Relaxed point defects in Y10Pd27Rh3 (I4/m)

Each is one defect in a periodic cell, named by the atoms that it adds and removes. Nearby atoms may have rearranged, and its site needn't be the most stable one. Unless it was free, the lattice is the bulk crystal's, which may come from another functional.

One interstitial C atom (CPd54Rh6Y20), relaxed in r2SCAN with the lattice free:
81
Lattice="-6.4735 -6.4735 8.1861 -6.4735 6.4735 -8.1861 0 -25.8939 16.3722" pbc="T T T"
Pd -5.814 1.937 -4.095
Y -10.35 1.327 -2.065
Y -6.459 0.004 -2.03
Pd -3.863 1.278 -2.048
Pd -5.79 -4.442 0.005
Pd -9.693 -3.21 0.005
Pd -7.122 -1.927 0.005
Pd -4.509 -0.655 0.005
Pd -10.988 -0.627 0.005
Rh -6.459 -6.469 1.972
Pd -10.348 -5.173 2.051
Y -3.834 -5.138 2.094
Pd -1.26 -3.872 2.058
Y -7.79 -3.844 2.094
Y -11.61 -2.579 2.075
Pd -5.163 -2.581 2.051
Pd -5.814 -11.009 4.105
Rh -9.696 -9.706 4.098
Pd -7.103 -8.398 4.069
Pd -11 -7.114 4.105
Pd -4.531 -7.112 4.069
Pd -8.388 -5.826 4.069
Pd -1.919 -5.824 4.105
Pd -5.816 -4.54 4.069
Y -10.308 -11.611 6.102
Pd -3.874 -11.647 6.145
Pd -7.733 -10.346 6.138
Y -1.317 -10.318 6.102
Pd -11.637 -9.054 6.145
Y -5.137 -9.052 6.121
Y -9.042 -7.791 6.121
Pd -2.582 -7.743 6.138
Y -6.459 -12.943 6.156
Pd -6.459 -6.469 6.152
Pd -5.828 -17.472 8.191
Pd -9.699 -16.201 8.191
Pd -3.245 -16.176 8.191
Pd -7.119 -14.893 8.191
Pd -10.906 -13.612 8.191
Pd -4.528 -13.606 8.191
C -12.933 -12.943 8.191
Pd -8.39 -12.279 8.191
Pd -2.012 -12.273 8.191
Pd -5.8 -10.993 8.191
Pd -9.674 -9.709 8.191
Pd -7.091 -8.413 8.191
Pd -6.459 -19.416 10.23
Pd -10.336 -18.142 10.244
Pd -1.282 -16.831 10.237
Pd -5.185 -15.539 10.244
Pd -9.044 -14.238 10.237
Y -6.459 -12.943 10.227
Y -3.876 -18.094 10.261
Y -7.782 -16.833 10.261
Y -11.602 -15.567 10.28
Y -2.611 -14.274 10.28
Rh -9.696 -22.653 12.284
Pd -7.103 -21.345 12.313
Pd -11 -20.061 12.278
Pd -4.531 -20.059 12.313
Pd -8.388 -18.773 12.313
Pd -1.919 -18.771 12.278
Pd -5.816 -17.487 12.313
Rh -9.696 -16.179 12.284
Pd -7.104 -14.876 12.278
Pd -7.755 -23.304 14.331
Y -1.308 -23.307 14.307
Pd -11.659 -22.013 14.325
Y -5.128 -22.041 14.288
Y -9.084 -20.747 14.288
Pd -2.571 -20.712 14.331
Rh -6.459 -19.416 14.41
Pd -1.93 -25.258 16.377
Pd -8.409 -25.23 16.377
Pd -5.796 -23.959 16.377
Pd -7.128 -21.443 16.377
Pd -9.056 -27.164 18.43
Y -2.569 -27.212 18.447
Y -6.459 -25.89 18.413
Rh -9.696 -29.126 20.47
Pd -7.104 -27.823 20.477
